Relaxed structures from a DFT study of these cases:
- the reaction Ga* + NH3(g) → Ga(NH3)* at a top Ga atom (originally bonded to 3 F and 2 O) on fluorinated β-Ga2O3(010), with 11.6 F per nm²
- the reaction Ga(NH3)* + 3 F* → Ga vacancy + GaF3(NH3)(g) at a top Ga atom (originally bonded to 3 F and 2 O) on fluorinated β-Ga2O3(010), with 11.6 F per nm²
- the reaction Ga* + 3 F* → Ga vacancy + GaF3(g) at a top Ga atom (originally bonded to 3 F and 2 O) on fluorinated β-Ga2O3(010), with 11.6 F per nm²
- the reaction Ga* + 3 F* + NH3(g) → Ga vacancy + GaF3(NH3)(g) at a top Ga atom (originally bonded to 3 F and 2 O) on fluorinated β-Ga2O3(010), with 11.6 F per nm²
- the vacancy left by removing a top Ga atom (originally bonded to 3 F and 2 O) and 3 F on fluorinated β-Ga2O3(010), with 11.6 F per nm²
- a top Ga atom (originally bonded to 3 F and 2 O) carrying 1 NH3 on fluorinated β-Ga2O3(010), with 11.6 F per nm²

They can include metastable forms and reference structures, such as a clean host or a free molecule. Learned potentials proposed many of the starting structures, and made any amorphous part.

A slab (32 F, 48 Ga, 3 H, 1 N and 56 O atoms), relaxed in r2SCAN+rVV10 with the first 48 atoms held:
140
Lattice="11.595 0 0 -2.9132 11.8541 0 0 0 30" pbc="T T F"
F 0.421 1.846 6.002
F 6.207 1.847 6.006
F 2.45 10.017 6.001
F 8.243 10.016 6
F 1.438 5.93 6.186
F 7.235 5.929 6.186
F 4.337 5.929 6.371
F 10.134 5.93 6.371
Ga 0.072 5.023 7.224
Ga 5.868 5.022 7.224
Ga 2.802 6.839 7.224
Ga 8.6 6.838 7.224
F 1.545 0.019 7.572
F 7.342 0.02 7.572
Ga 1.18 1.976 7.566
Ga 6.975 1.976 7.567
O 1.456 3.825 7.609
F 4.438 3.794 7.647
O 7.253 3.825 7.608
F 10.237 3.793 7.646
O 1.418 8.035 7.608
O 7.216 8.034 7.609
F -1.565 8.067 7.646
F 4.232 8.066 7.645
Ga 1.692 9.885 7.566
Ga 7.489 9.884 7.566
F 1.327 11.842 7.574
F 7.126 11.844 7.573
O 0.003 5.939 8.832
O 2.871 5.923 8.832
O 5.801 5.938 8.832
O 8.669 5.922 8.832
O 2.711 2.022 8.922
O 8.508 2.022 8.923
Ga 2.882 4.02 8.894
Ga 8.68 4.019 8.893
Ga -0.009 7.841 8.893
Ga 5.79 7.84 8.894
O 0.161 9.838 8.921
O 5.959 9.839 8.92
Ga 4.268 1.071 9.055
Ga 10.066 1.071 9.054
O 0.104 1.823 9.086
O 5.9 1.823 9.087
O 2.77 10.037 9.085
O 8.567 10.038 9.085
Ga -1.396 10.79 9.053
Ga 4.402 10.79 9.053
Ga -0.037 4.848 10.318
Ga 5.764 4.843 10.316
Ga 2.908 7.017 10.318
Ga 8.714 7.011 10.321
O 4.157 3.968 10.375
O 9.955 3.965 10.372
O -1.282 7.903 10.373
O 4.516 7.892 10.376
O 7.33 3.836 10.472
O 1.54 3.851 10.466
O 1.344 8.028 10.473
O 7.135 8.004 10.464
O 4.262 0.081 10.615
O 10.066 0.053 10.581
Ga 7.131 1.846 10.57
Ga 1.347 1.86 10.555
Ga 1.533 10.023 10.572
Ga 7.329 9.996 10.555
O -1.393 11.806 10.579
O 4.412 11.791 10.592
O 0.06 5.894 11.841
Ga 2.981 4.083 11.885
Ga 8.778 4.061 11.889
O 5.858 5.854 11.864
O 2.818 5.999 11.862
O 8.609 5.975 11.851
Ga -0.102 7.811 11.891
Ga 5.698 7.77 11.887
O 2.789 2.086 12
O 8.589 2.075 11.981
O 0.09 9.797 11.991
O 5.89 9.765 11.984
Ga 10.158 1.074 12.119
O 5.976 1.928 12.103
O 0.16 1.974 12.063
O 8.514 9.879 12.064
O 2.687 9.954 12.101
Ga -1.488 10.781 12.115
Ga 4.322 10.778 12.146
Ga 4.359 1.07 12.196
O 4.215 4.1 13.381
O 10.018 4.121 13.367
Ga 5.859 4.832 13.388
Ga 0.038 4.901 13.376
Ga 2.816 7.035 13.381
Ga 8.625 6.974 13.388
O -1.344 7.734 13.367
O 4.464 7.742 13.367
Ga 1.418 1.927 13.536
O 7.418 3.894 13.529
O 1.597 3.957 13.484
O 7.065 7.917 13.506
O 1.255 7.961 13.521
Ga 7.245 9.93 13.539
O 1.461 0.018 13.598
Ga 7.254 1.87 13.581
Ga 1.452 9.993 13.615
O 7.247 11.837 13.602
O 4.405 11.825 13.654
O 4.325 0.062 13.771
F 5.75 2.091 14.824
O 8.689 2.092 14.842
F -0.112 2.176 14.798
Ga 3.066 4.021 14.847
F 2.999 9.705 14.766
F 8.782 9.684 14.795
O -0.002 9.751 14.84
O 2.75 2.186 14.872
Ga 8.937 3.941 14.878
F 0.092 5.941 14.885
F 5.889 5.905 14.88
F 8.584 5.91 14.88
F 2.775 5.954 14.876
Ga -0.261 7.907 14.879
Ga 5.559 7.861 14.875
O 5.878 9.698 14.861
Ga 10.102 0.913 15.207
Ga -1.414 10.926 15.192
Ga 4.547 10.891 15.27
Ga 4.129 1.048 15.359
F 0.029 0.008 16.052
F -0.194 11.83 16.292
F 6.015 11.818 16.288
F 4.814 7.731 16.45
F 3.363 11.621 16.383
F 9.613 4.091 16.482
F 3.809 4.159 16.454
F -0.981 7.764 16.463
N 4.604 1.632 17.174
H 4.424 2.644 17.206
H 5.584 1.428 17.346
H 4.038 1.162 17.872

A slab (32 F, 48 Ga, 3 H, 1 N and 56 O atoms), relaxed in r2SCAN+rVV10 with the first 48 atoms held:
140
Lattice="11.595 0 0 -2.9132 11.8541 0 0 0 30" pbc="T T F"
F 0.421 1.846 6.002
F 6.207 1.847 6.006
F 2.45 10.017 6.001
F 8.243 10.016 6
F 1.438 5.93 6.186
F 7.235 5.929 6.186
F 4.337 5.929 6.371
F 10.134 5.93 6.371
Ga 0.072 5.023 7.224
Ga 5.868 5.022 7.224
Ga 2.802 6.839 7.224
Ga 8.6 6.838 7.224
F 1.545 0.019 7.572
F 7.342 0.02 7.572
Ga 1.18 1.976 7.566
Ga 6.975 1.976 7.567
O 1.456 3.825 7.609
F 4.438 3.794 7.647
O 7.253 3.825 7.608
F 10.237 3.793 7.646
O 1.418 8.035 7.608
O 7.216 8.034 7.609
F -1.565 8.067 7.646
F 4.232 8.066 7.645
Ga 1.692 9.885 7.566
Ga 7.489 9.884 7.566
F 1.327 11.842 7.574
F 7.126 11.844 7.573
O 0.003 5.939 8.832
O 2.871 5.923 8.832
O 5.801 5.938 8.832
O 8.669 5.922 8.832
O 2.711 2.022 8.922
O 8.508 2.022 8.923
Ga 2.882 4.02 8.894
Ga 8.68 4.019 8.893
Ga -0.009 7.841 8.893
Ga 5.79 7.84 8.894
O 0.161 9.838 8.921
O 5.959 9.839 8.92
Ga 4.268 1.071 9.055
Ga 10.066 1.071 9.054
O 0.104 1.823 9.086
O 5.9 1.823 9.087
O 2.77 10.037 9.085
O 8.567 10.038 9.085
Ga -1.396 10.79 9.053
Ga 4.402 10.79 9.053
Ga -0.037 4.848 10.318
Ga 5.764 4.844 10.317
Ga 2.908 7.017 10.318
Ga 8.714 7.011 10.321
O 4.157 3.967 10.374
O 9.955 3.965 10.372
O -1.282 7.903 10.373
O 4.516 7.892 10.376
O 7.33 3.837 10.472
O 1.54 3.851 10.466
O 1.343 8.028 10.472
O 7.135 8.004 10.464
O 4.262 0.081 10.616
O 10.066 0.053 10.581
Ga 7.131 1.846 10.57
Ga 1.346 1.86 10.556
Ga 1.533 10.022 10.571
Ga 7.329 9.997 10.555
O -1.393 11.805 10.58
O 4.412 11.791 10.592
O 0.06 5.894 11.841
Ga 2.982 4.083 11.885
Ga 8.778 4.061 11.888
O 5.858 5.855 11.864
O 2.817 5.999 11.862
O 8.609 5.976 11.852
Ga -0.103 7.81 11.891
Ga 5.697 7.77 11.887
O 2.79 2.086 12
O 8.589 2.075 11.98
O 0.09 9.797 11.991
O 5.889 9.765 11.984
Ga 10.158 1.074 12.119
O 5.975 1.93 12.103
O 0.16 1.974 12.064
O 8.513 9.879 12.064
O 2.686 9.952 12.1
Ga -1.488 10.781 12.116
Ga 4.321 10.777 12.145
Ga 4.359 1.07 12.197
O 4.215 4.101 13.382
O 10.019 4.12 13.365
Ga 5.859 4.832 13.389
Ga 0.039 4.901 13.376
Ga 2.816 7.035 13.381
Ga 8.624 6.975 13.389
O -1.344 7.734 13.367
O 4.464 7.742 13.367
Ga 1.419 1.925 13.537
O 7.418 3.895 13.528
O 1.596 3.956 13.487
O 7.065 7.918 13.508
O 1.254 7.96 13.52
Ga 7.243 9.931 13.539
O 1.46 0.017 13.599
Ga 7.254 1.871 13.58
Ga 1.451 9.993 13.614
O 7.246 11.837 13.603
O 4.404 11.826 13.651
O 4.326 0.061 13.771
F 5.749 2.095 14.825
O 8.69 2.092 14.84
F -0.111 2.174 14.799
Ga 3.064 4.019 14.847
F 3.001 9.7 14.763
F 8.782 9.685 14.796
O -0.001 9.75 14.839
O 2.755 2.182 14.87
Ga 8.94 3.941 14.877
F 0.09 5.941 14.885
F 5.889 5.906 14.881
F 8.586 5.909 14.88
F 2.774 5.954 14.875
Ga -0.261 7.907 14.878
Ga 5.558 7.862 14.875
O 5.876 9.7 14.861
Ga 10.1 0.912 15.208
Ga -1.414 10.926 15.193
Ga 4.542 10.893 15.267
Ga 4.135 1.046 15.361
F 0.023 0.006 16.054
F -0.196 11.829 16.293
F 6.003 11.819 16.288
F 3.341 11.63 16.361
F 9.617 4.087 16.481
F 3.795 4.161 16.459
F 4.814 7.733 16.45
F -0.985 7.764 16.461
N 4.594 1.636 17.179
H 4.406 2.647 17.211
H 5.574 1.44 17.359
H 4.027 1.161 17.873

A slab (32 F, 48 Ga, 3 H, 1 N and 56 O atoms), relaxed in r2SCAN+rVV10 with the first 48 atoms held:
140
Lattice="11.595 0 0 -2.9132 11.8541 0 0 0 30" pbc="T T F"
F 0.421 1.846 6.002
F 6.207 1.847 6.006
F 2.45 10.017 6.001
F 8.243 10.016 6
F 1.438 5.93 6.186
F 7.235 5.929 6.186
F 4.337 5.929 6.371
F 10.134 5.93 6.371
Ga 0.072 5.023 7.224
Ga 5.868 5.022 7.224
Ga 2.802 6.839 7.224
Ga 8.6 6.838 7.224
F 1.545 0.019 7.572
F 7.342 0.02 7.572
Ga 1.18 1.976 7.566
Ga 6.975 1.976 7.567
O 1.456 3.825 7.609
F 4.438 3.794 7.647
O 7.253 3.825 7.608
F 10.237 3.793 7.646
O 1.418 8.035 7.608
O 7.216 8.034 7.609
F -1.565 8.067 7.646
F 4.232 8.066 7.645
Ga 1.692 9.885 7.566
Ga 7.489 9.884 7.566
F 1.327 11.842 7.574
F 7.126 11.844 7.573
O 0.003 5.939 8.832
O 2.871 5.923 8.832
O 5.801 5.938 8.832
O 8.669 5.922 8.832
O 2.711 2.022 8.922
O 8.508 2.022 8.923
Ga 2.882 4.02 8.894
Ga 8.68 4.019 8.893
Ga -0.009 7.841 8.893
Ga 5.79 7.84 8.894
O 0.161 9.838 8.921
O 5.959 9.839 8.92
Ga 4.268 1.071 9.055
Ga 10.066 1.071 9.054
O 0.104 1.823 9.086
O 5.9 1.823 9.087
O 2.77 10.037 9.085
O 8.567 10.038 9.085
Ga -1.396 10.79 9.053
Ga 4.402 10.79 9.053
Ga -0.037 4.848 10.318
Ga 5.764 4.843 10.317
Ga 2.908 7.017 10.318
Ga 8.714 7.011 10.321
O 4.157 3.967 10.375
O 9.955 3.965 10.372
O -1.282 7.903 10.373
O 4.516 7.892 10.376
O 7.33 3.837 10.472
O 1.54 3.851 10.466
O 1.343 8.028 10.472
O 7.135 8.004 10.464
O 4.262 0.082 10.616
O 10.066 0.053 10.581
Ga 7.131 1.846 10.57
Ga 1.346 1.86 10.556
Ga 1.532 10.022 10.571
Ga 7.329 9.997 10.555
O -1.393 11.806 10.579
O 4.412 11.791 10.592
O 0.06 5.893 11.841
Ga 2.981 4.083 11.886
Ga 8.778 4.061 11.888
O 5.858 5.854 11.864
O 2.817 5.999 11.862
O 8.609 5.975 11.851
Ga -0.102 7.811 11.891
Ga 5.698 7.77 11.887
O 2.789 2.086 12
O 8.589 2.075 11.981
O 0.09 9.797 11.991
O 5.889 9.765 11.984
Ga 10.158 1.074 12.119
O 5.975 1.929 12.103
O 0.16 1.974 12.064
O 8.513 9.879 12.064
O 2.686 9.953 12.1
Ga -1.488 10.781 12.115
Ga 4.321 10.777 12.145
Ga 4.358 1.07 12.196
O 4.214 4.101 13.382
O 10.017 4.121 13.366
Ga 5.858 4.832 13.389
Ga 0.037 4.901 13.377
Ga 2.815 7.035 13.381
Ga 8.624 6.974 13.389
O -1.344 7.734 13.367
O 4.463 7.743 13.366
Ga 1.418 1.926 13.537
O 7.417 3.894 13.529
O 1.595 3.956 13.487
O 7.065 7.917 13.507
O 1.254 7.961 13.52
Ga 7.244 9.93 13.539
O 1.46 0.017 13.598
Ga 7.253 1.87 13.581
Ga 1.451 9.993 13.614
O 7.247 11.837 13.602
O 4.405 11.825 13.653
O 4.326 0.062 13.771
F 5.751 2.093 14.825
O 8.688 2.091 14.841
F -0.112 2.173 14.798
Ga 3.064 4.02 14.848
F 2.999 9.703 14.764
F 8.782 9.684 14.794
O -0.001 9.751 14.84
O 2.753 2.184 14.872
Ga 8.937 3.94 14.877
F 0.091 5.942 14.885
F 5.888 5.907 14.881
F 8.585 5.91 14.88
F 2.775 5.954 14.876
Ga -0.262 7.907 14.878
Ga 5.557 7.862 14.874
O 5.878 9.698 14.861
Ga 10.101 0.912 15.207
Ga -1.414 10.926 15.193
Ga 4.545 10.891 15.269
Ga 4.132 1.046 15.36
F 0.028 0.006 16.052
F -0.194 11.829 16.292
F 6.011 11.818 16.289
F 4.809 7.736 16.448
F 3.354 11.625 16.374
F 9.615 4.086 16.48
F 3.801 4.16 16.457
F -0.984 7.765 16.462
N 4.6 1.635 17.176
H 4.413 2.646 17.207
H 5.582 1.44 17.351
H 4.037 1.161 17.874

A molecule (3 F, 1 Ga, 3 H and 1 N atoms), relaxed in r2SCAN+rVV10:
8
pbc="F F F"
Ga -0.535 0.804 -0.363
F 0.372 1.16 -1.815
F -2.107 0.069 -0.577
F -0.367 1.93 0.965
N 0.522 -0.783 0.355
H 1.301 -0.995 -0.26
H -0.072 -1.604 0.416
H 0.887 -0.579 1.279
